Relaxed surfaces of ScTa3C4 (R-3m)

Miller indices refer to the conventional cell with roughly a = 3.1 Å, c = 31.0 Å. A slab's termination, or an adsorbate's site, needn't be the most stable one. Unless it was free, the lattice is the bulk crystal's, which may come from another functional.

A (01-18) slab with H added as an adsorbate (C32HSc8Ta24), relaxed in r2SCAN with the first 32 atoms held:
65
Lattice="6.3487 0 0 0 12.762 0 0 0 21.7815" pbc="T T F"
C 0 3.141 6.169
C 3.174 3.141 6.169
Sc 1.587 4.878 6.231
Sc 4.761 4.878 6.231
C 0 0.047 6.252
C 3.174 0.047 6.252
C 0 6.604 6.278
C 3.174 6.604 6.278
C 0 9.696 6.263
C 3.174 9.696 6.263
Ta 1.587 1.67 6.372
Ta 4.761 1.67 6.372
Ta 1.587 8.11 6.446
Ta 4.761 8.11 6.446
Ta 1.587 11.265 6.434
Ta 4.761 11.265 6.434
C 1.587 1.617 8.436
C 4.761 1.617 8.436
Sc 0 3.3 8.518
Sc 3.174 3.3 8.518
C 1.587 4.965 8.517
C 4.761 4.965 8.517
Ta 0 6.463 8.542
Ta 3.174 6.463 8.542
C 1.587 8.107 8.486
C 4.761 8.107 8.486
C 1.587 11.27 8.499
C 4.761 11.27 8.499
Ta 0 0.079 8.566
Ta 3.174 0.079 8.566
Ta 0 9.699 8.598
Ta 3.174 9.699 8.598
Ta 1.587 4.922 10.716
Ta 4.762 4.93 10.713
Ta 1.587 8.057 10.685
Ta 4.762 8.05 10.683
Ta 1.587 11.285 10.729
Ta 4.762 11.279 10.726
C 3.175 0.032 10.768
C 6.348 0.032 10.768
Sc 1.587 1.683 10.779
Sc 4.762 1.693 10.759
C 0.001 6.491 10.782
C 3.174 6.491 10.782
C 0.001 9.646 10.793
C 3.174 9.646 10.793
C 0.004 3.373 10.859
C 3.171 3.373 10.859
Ta 0.004 6.505 12.847
Ta 3.172 6.505 12.847
Ta 0.001 9.642 12.833
Ta 3.174 9.642 12.833
Ta 3.219 3.377 12.901
Ta 6.305 3.377 12.901
Sc 3.194 0.084 13.021
Sc 6.329 0.084 13.021
C 1.588 4.952 13.038
C 1.588 8.061 13.017
C 4.762 8.065 13.028
C 1.587 11.149 13.007
C 4.762 11.153 13.001
C 4.762 1.87 13.114
C 4.762 4.947 13.052
C 1.588 1.83 13.188
H 1.589 1.41 14.23
